Relaxed structures from a DFT study of H at the coincidence interface of Rh(111) with two sheets of graphene

They can include metastable forms and reference structures, such as a clean host or a free molecule. Learned potentials proposed many of the starting structures, and made any amorphous part.

A slab (C64Rh91), relaxed in r2SCAN+rVV10 with the first 45 atoms held:
155
Lattice="9.3746 2.3196 0 -6.6962 6.9589 0 0 0 32.23" pbc="T T F"
C -3.356 3.497 9.67
C 5.347 3.485 9.67
C 4 3.873 9.671
C 6.356 4.457 9.671
C 3.663 5.233 9.67
C 4.673 6.205 9.671
C 5.68 2.144 9.925
C 3.005 2.914 9.928
C 7.684 4.075 9.928
C -2.361 4.456 9.925
C 2.336 5.615 9.925
C 4.34 7.546 9.928
C 4.676 1.186 10.109
C 3.344 1.572 10.128
C 7.012 1.767 10.12
C -0.698 2.72 10.128
C 8.012 2.727 10.109
C 1.674 3.304 10.109
C -1.03 4.066 10.109
C 1.343 4.65 10.12
C -2.7 5.798 10.12
C -4.032 6.185 10.109
C 2.008 6.963 10.109
C 3.008 7.923 10.128
C 2.346 0.584 10.385
C 0.992 0.979 10.434
C 0.657 2.349 10.385
C 9.347 2.323 10.385
C -0.012 5.023 10.369
C -0.347 6.391 10.406
C -1.7 6.785 10.369
C 0.67 7.366 10.369
Rh 0.968 2.531 12.643
Rh 9.034 2.502 12.643
Rh -0.329 4.842 12.638
Rh -4.348 7.182 12.643
Rh -1.699 7.15 12.638
Rh 0.985 7.182 12.638
Rh -1.703 2.513 12.715
Rh 3.668 2.546 12.715
Rh 6.334 2.536 12.712
Rh -3.027 4.827 12.712
Rh 5.01 4.845 12.739
Rh 2.348 4.853 12.712
Rh 3.69 7.157 12.715
C 4.107 3.923 6.519
C 6.452 4.504 6.53
C 5.112 4.89 6.494
C 4.777 6.244 6.526
C 3.438 1.605 6.642
C 5.782 2.184 6.593
C 4.442 2.57 6.572
C 8.124 2.764 6.646
C -1.919 3.15 6.585
C 6.786 3.15 6.578
C 1.764 3.344 6.639
C 2.768 4.31 6.568
C -2.254 4.504 6.604
C -3.593 4.89 6.583
C 2.433 5.664 6.587
C -3.928 6.243 6.649
C 3.438 6.63 6.572
C 3.103 7.983 6.643
C 1.094 1.024 6.696
C -0.246 1.411 6.672
C 2.099 1.991 6.666
C -0.581 2.764 6.65
C 0.425 3.73 6.664
C 0.09 5.084 6.668
C -1.25 5.47 6.664
C 1.095 6.05 6.653
C -5.267 6.629 6.67
C -1.584 6.823 6.671
C -2.923 7.21 6.666
C 0.76 7.403 6.664
C -0.58 7.79 6.657
C 1.764 8.37 6.661
Rh 5.012 1.739 14.85
Rh -1.675 4.08 14.85
Rh 0.987 4.06 14.84
Rh -3.033 6.403 14.84
Rh -0.346 6.392 14.841
Rh 2.319 6.397 14.85
Rh 1.006 8.713 14.84
Rh -0.337 1.749 14.86
Rh 2.325 1.747 14.86
Rh 3.661 4.064 14.859
Rh 6.361 4.068 14.859
Rh -5.705 6.401 14.86
Rh 5.008 6.404 14.859
Rh 0.992 0.98 17.025
Rh 3.677 0.979 17.021
Rh -3.028 3.3 17.02
Rh -0.35 3.305 17.021
Rh 2.332 3.3 17.024
Rh 5.011 3.301 17.021
Rh 7.687 3.3 17.024
Rh -4.365 5.618 17.023
Rh -1.687 5.619 17.014
Rh 0.992 5.618 17.014
Rh 3.671 5.617 17.02
Rh -0.347 7.939 17.014
Rh 2.327 7.934 17.02
Rh -1.684 2.524 19.218
Rh 0.991 2.525 19.221
Rh 3.668 2.526 19.219
Rh 6.352 2.523 19.214
Rh 9.031 2.527 19.221
Rh -0.348 4.845 19.213
Rh 2.328 4.846 19.214
Rh 5.01 4.846 19.211
Rh -3.023 4.85 19.214
Rh -4.365 7.168 19.221
Rh -1.686 7.167 19.213
Rh 0.994 7.165 19.213
Rh 3.673 7.169 19.219
Rh -0.347 1.754 21.418
Rh 2.334 1.755 21.418
Rh 5.012 1.754 21.413
Rh -1.685 4.073 21.413
Rh 0.994 4.075 21.413
Rh 3.673 4.074 21.413
Rh 6.35 4.073 21.413
Rh -5.702 6.392 21.418
Rh -3.022 6.392 21.413
Rh -0.345 6.393 21.412
Rh 2.333 6.393 21.413
Rh 5.012 6.392 21.413
Rh 0.993 8.712 21.413
Rh 0.994 0.981 23.586
Rh 3.673 0.981 23.585
Rh -3.024 3.301 23.584
Rh -0.346 3.302 23.585
Rh 2.333 3.302 23.586
Rh 5.011 3.3 23.584
Rh 7.689 3.3 23.586
Rh -4.362 5.62 23.586
Rh -1.684 5.62 23.587
Rh 0.993 5.621 23.587
Rh 3.672 5.621 23.584
Rh -0.346 7.939 23.587
Rh 2.332 7.94 23.585
Rh -1.686 2.528 25.735
Rh 0.993 2.529 25.735
Rh 3.671 2.529 25.735
Rh 6.349 2.529 25.735
Rh 9.028 2.529 25.735
Rh -3.025 4.848 25.735
Rh -0.347 4.848 25.735
Rh 2.332 4.849 25.734
Rh 5.01 4.848 25.734
Rh -4.365 7.168 25.735
Rh -1.687 7.168 25.735
Rh 0.993 7.168 25.735
Rh 3.672 7.168 25.735

A slab (C64HRh91), relaxed in r2SCAN+rVV10 with the first 45 atoms held:
156
Lattice="9.3746 2.3196 0 -6.6962 6.9589 0 0 0 32.23" pbc="T T F"
C -3.356 3.497 9.67
C 5.347 3.485 9.67
C 4 3.873 9.671
C 6.356 4.457 9.671
C 3.663 5.233 9.67
C 4.673 6.205 9.671
C 5.68 2.144 9.925
C 3.005 2.914 9.928
C 7.684 4.075 9.928
C -2.361 4.456 9.925
C 2.336 5.615 9.925
C 4.34 7.546 9.928
C 4.676 1.186 10.109
C 3.344 1.572 10.128
C 7.012 1.767 10.12
C -0.698 2.72 10.128
C 8.012 2.727 10.109
C 1.674 3.304 10.109
C -1.03 4.066 10.109
C 1.343 4.65 10.12
C -2.7 5.798 10.12
C -4.032 6.185 10.109
C 2.008 6.963 10.109
C 3.008 7.923 10.128
C 2.346 0.584 10.385
C 0.992 0.979 10.434
C 0.657 2.349 10.385
C 9.347 2.323 10.385
C -0.012 5.023 10.369
C -0.347 6.391 10.406
C -1.7 6.785 10.369
C 0.67 7.366 10.369
Rh 0.968 2.531 12.643
Rh 9.034 2.502 12.643
Rh -0.329 4.842 12.638
Rh -4.348 7.182 12.643
Rh -1.699 7.15 12.638
Rh 0.985 7.182 12.638
Rh -1.703 2.513 12.715
Rh 3.668 2.546 12.715
Rh 6.334 2.536 12.712
Rh -3.027 4.827 12.712
Rh 5.01 4.845 12.739
Rh 2.348 4.853 12.712
Rh 3.69 7.157 12.715
H -0.627 7.662 4.962
C -0.634 7.679 6.082
C 4.381 2.46 6.539
C 6.738 3.043 6.543
C 5.39 3.436 6.476
C 5.057 4.782 6.506
C -0.295 6.31 6.506
C -1.997 8.078 6.474
C 0.386 8.667 6.477
C -3.645 4.791 6.577
C 3.714 5.171 6.551
C -1.296 5.366 6.609
C -2.646 5.751 6.574
C 6.065 5.752 6.555
C 1.031 5.942 6.607
C 3.377 6.528 6.575
C 2.045 6.912 6.573
C -2.977 7.115 6.614
C 4.386 7.497 6.619
C 1.702 8.273 6.617
C 3.047 2.852 6.692
C -1.977 3.047 6.67
C -0.97 4.013 6.734
C 7.735 4.012 6.698
C 2.714 4.207 6.665
C 1.373 4.592 6.73
C -5.322 6.523 6.75
C -0.303 1.306 6.804
C 2.045 1.887 6.8
C 0.704 2.273 6.842
C 0.369 3.627 6.799
C -4.316 7.493 6.764
C 2.71 9.232 6.766
Rh 5.012 1.739 14.85
Rh -1.675 4.08 14.85
Rh 0.987 4.059 14.84
Rh -3.033 6.403 14.84
Rh -0.346 6.392 14.841
Rh 2.319 6.397 14.85
Rh 1.006 8.713 14.84
Rh -0.337 1.749 14.86
Rh 2.325 1.746 14.86
Rh 3.661 4.064 14.859
Rh 6.362 4.068 14.859
Rh -5.705 6.401 14.86
Rh 5.008 6.404 14.859
Rh 0.992 0.98 17.025
Rh 3.676 0.979 17.02
Rh -3.028 3.3 17.02
Rh -0.35 3.305 17.021
Rh 2.332 3.3 17.024
Rh 5.011 3.301 17.021
Rh 7.687 3.3 17.023
Rh -4.365 5.617 17.023
Rh -1.687 5.619 17.014
Rh 0.992 5.618 17.014
Rh 3.671 5.617 17.02
Rh -0.347 7.939 17.014
Rh 2.327 7.934 17.02
Rh -1.684 2.524 19.218
Rh 0.992 2.525 19.221
Rh 3.668 2.526 19.219
Rh 6.352 2.523 19.214
Rh 9.031 2.527 19.221
Rh -0.348 4.845 19.213
Rh 2.328 4.846 19.214
Rh 5.01 4.846 19.211
Rh -3.023 4.85 19.214
Rh -4.365 7.168 19.221
Rh -1.686 7.167 19.213
Rh 0.994 7.165 19.213
Rh 3.673 7.169 19.218
Rh -0.347 1.754 21.417
Rh 2.334 1.755 21.417
Rh 5.012 1.754 21.412
Rh -1.685 4.073 21.412
Rh 0.994 4.075 21.413
Rh 3.673 4.074 21.413
Rh 6.35 4.073 21.412
Rh -5.702 6.392 21.417
Rh -3.022 6.392 21.413
Rh -0.345 6.393 21.411
Rh 2.333 6.393 21.413
Rh 5.012 6.392 21.413
Rh 0.993 8.712 21.413
Rh 0.994 0.981 23.585
Rh 3.673 0.981 23.585
Rh -3.024 3.301 23.583
Rh -0.345 3.302 23.585
Rh 2.333 3.301 23.585
Rh 5.011 3.3 23.583
Rh 7.689 3.3 23.585
Rh -4.362 5.62 23.585
Rh -1.684 5.62 23.586
Rh 0.993 5.621 23.586
Rh 3.672 5.621 23.583
Rh -0.346 7.939 23.586
Rh 2.332 7.939 23.585
Rh -1.686 2.528 25.734
Rh 0.993 2.529 25.734
Rh 3.671 2.529 25.734
Rh 6.349 2.529 25.734
Rh 9.028 2.529 25.734
Rh -3.025 4.848 25.734
Rh -0.347 4.848 25.734
Rh 2.332 4.849 25.733
Rh 5.01 4.848 25.733
Rh -4.365 7.168 25.734
Rh -1.687 7.168 25.735
Rh 0.993 7.168 25.734
Rh 3.672 7.168 25.734

A slab (C64Rh91), relaxed in r2SCAN+rVV10 with the first 45 atoms held:
155
Lattice="9.3746 2.3196 0 -6.6962 6.9589 0 0 0 32.23" pbc="T T F"
C -3.356 3.497 9.67
C 5.347 3.485 9.67
C 4 3.873 9.671
C 6.356 4.457 9.671
C 3.663 5.233 9.67
C 4.673 6.205 9.671
C 5.68 2.144 9.925
C 3.005 2.914 9.928
C 7.684 4.075 9.928
C -2.361 4.456 9.925
C 2.336 5.615 9.925
C 4.34 7.546 9.928
C 4.676 1.186 10.109
C 3.344 1.572 10.128
C 7.012 1.767 10.12
C -0.698 2.72 10.128
C 8.012 2.727 10.109
C 1.674 3.304 10.109
C -1.03 4.066 10.109
C 1.343 4.65 10.12
C -2.7 5.798 10.12
C -4.032 6.185 10.109
C 2.008 6.963 10.109
C 3.008 7.923 10.128
C 2.346 0.584 10.385
C 0.992 0.979 10.434
C 0.657 2.349 10.385
C 9.347 2.323 10.385
C -0.012 5.023 10.369
C -0.347 6.391 10.406
C -1.7 6.785 10.369
C 0.67 7.366 10.369
Rh 0.968 2.531 12.643
Rh 9.034 2.502 12.643
Rh -0.329 4.842 12.638
Rh -4.348 7.182 12.643
Rh -1.699 7.15 12.638
Rh 0.985 7.182 12.638
Rh -1.703 2.513 12.715
Rh 3.668 2.546 12.715
Rh 6.334 2.536 12.712
Rh -3.027 4.827 12.712
Rh 5.01 4.845 12.739
Rh 2.348 4.853 12.712
Rh 3.69 7.157 12.715
C 5.271 3.398 6.534
C 4.936 4.752 6.497
C 3.597 5.138 6.531
C 5.941 5.719 6.522
C 4.267 2.432 6.592
C 2.928 2.819 6.612
C -2.094 3.012 6.573
C 6.611 3.012 6.581
C -1.091 3.978 6.644
C 7.615 3.978 6.595
C 2.593 4.172 6.59
C -3.768 4.752 6.572
C -2.765 5.717 6.644
C 3.262 6.492 6.577
C 1.924 6.878 6.647
C 4.267 7.458 6.592
C -0.421 1.273 6.661
C 1.924 1.853 6.672
C 0.584 2.239 6.677
C 0.249 3.592 6.67
C 1.254 4.558 6.655
C -1.425 5.331 6.669
C 0.919 5.912 6.675
C -0.421 6.298 6.7
C -5.442 6.491 6.659
C -3.099 7.071 6.67
C -4.438 7.458 6.676
C -0.755 7.652 6.677
C -2.095 8.038 6.657
C 1.588 8.231 6.665
C 0.249 8.618 6.65
C 2.593 9.197 6.669
Rh 5.012 1.739 14.85
Rh -1.675 4.08 14.85
Rh 0.987 4.06 14.84
Rh -3.033 6.403 14.84
Rh -0.346 6.392 14.841
Rh 2.319 6.397 14.85
Rh 1.006 8.713 14.84
Rh -0.337 1.749 14.86
Rh 2.325 1.746 14.86
Rh 3.661 4.064 14.859
Rh 6.362 4.068 14.859
Rh -5.705 6.401 14.86
Rh 5.008 6.404 14.859
Rh 0.992 0.98 17.025
Rh 3.677 0.979 17.021
Rh -3.028 3.3 17.02
Rh -0.35 3.305 17.021
Rh 2.332 3.3 17.024
Rh 5.011 3.301 17.021
Rh 7.687 3.3 17.024
Rh -4.365 5.618 17.024
Rh -1.687 5.619 17.014
Rh 0.992 5.618 17.014
Rh 3.671 5.617 17.02
Rh -0.347 7.939 17.014
Rh 2.327 7.934 17.02
Rh -1.684 2.524 19.218
Rh 0.991 2.525 19.221
Rh 3.668 2.526 19.219
Rh 6.352 2.523 19.214
Rh 9.031 2.527 19.221
Rh -0.348 4.845 19.213
Rh 2.328 4.846 19.214
Rh 5.01 4.846 19.211
Rh -3.023 4.85 19.214
Rh -4.365 7.168 19.221
Rh -1.686 7.167 19.213
Rh 0.994 7.165 19.213
Rh 3.672 7.169 19.219
Rh -0.347 1.754 21.417
Rh 2.334 1.755 21.418
Rh 5.012 1.754 21.413
Rh -1.685 4.073 21.413
Rh 0.994 4.075 21.413
Rh 3.673 4.074 21.413
Rh 6.35 4.073 21.412
Rh -5.702 6.392 21.418
Rh -3.022 6.392 21.413
Rh -0.345 6.393 21.412
Rh 2.333 6.393 21.413
Rh 5.012 6.392 21.413
Rh 0.993 8.712 21.413
Rh 0.994 0.981 23.585
Rh 3.673 0.981 23.585
Rh -3.024 3.301 23.583
Rh -0.346 3.302 23.585
Rh 2.333 3.301 23.586
Rh 5.011 3.3 23.584
Rh 7.689 3.3 23.586
Rh -4.363 5.62 23.586
Rh -1.684 5.62 23.586
Rh 0.993 5.621 23.586
Rh 3.672 5.621 23.583
Rh -0.346 7.939 23.586
Rh 2.332 7.939 23.585
Rh -1.686 2.528 25.734
Rh 0.993 2.529 25.734
Rh 3.671 2.529 25.734
Rh 6.348 2.529 25.734
Rh 9.028 2.529 25.734
Rh -3.025 4.848 25.734
Rh -0.347 4.848 25.735
Rh 2.332 4.849 25.734
Rh 5.01 4.848 25.733
Rh -4.365 7.168 25.734
Rh -1.687 7.168 25.735
Rh 0.993 7.168 25.735
Rh 3.672 7.168 25.734
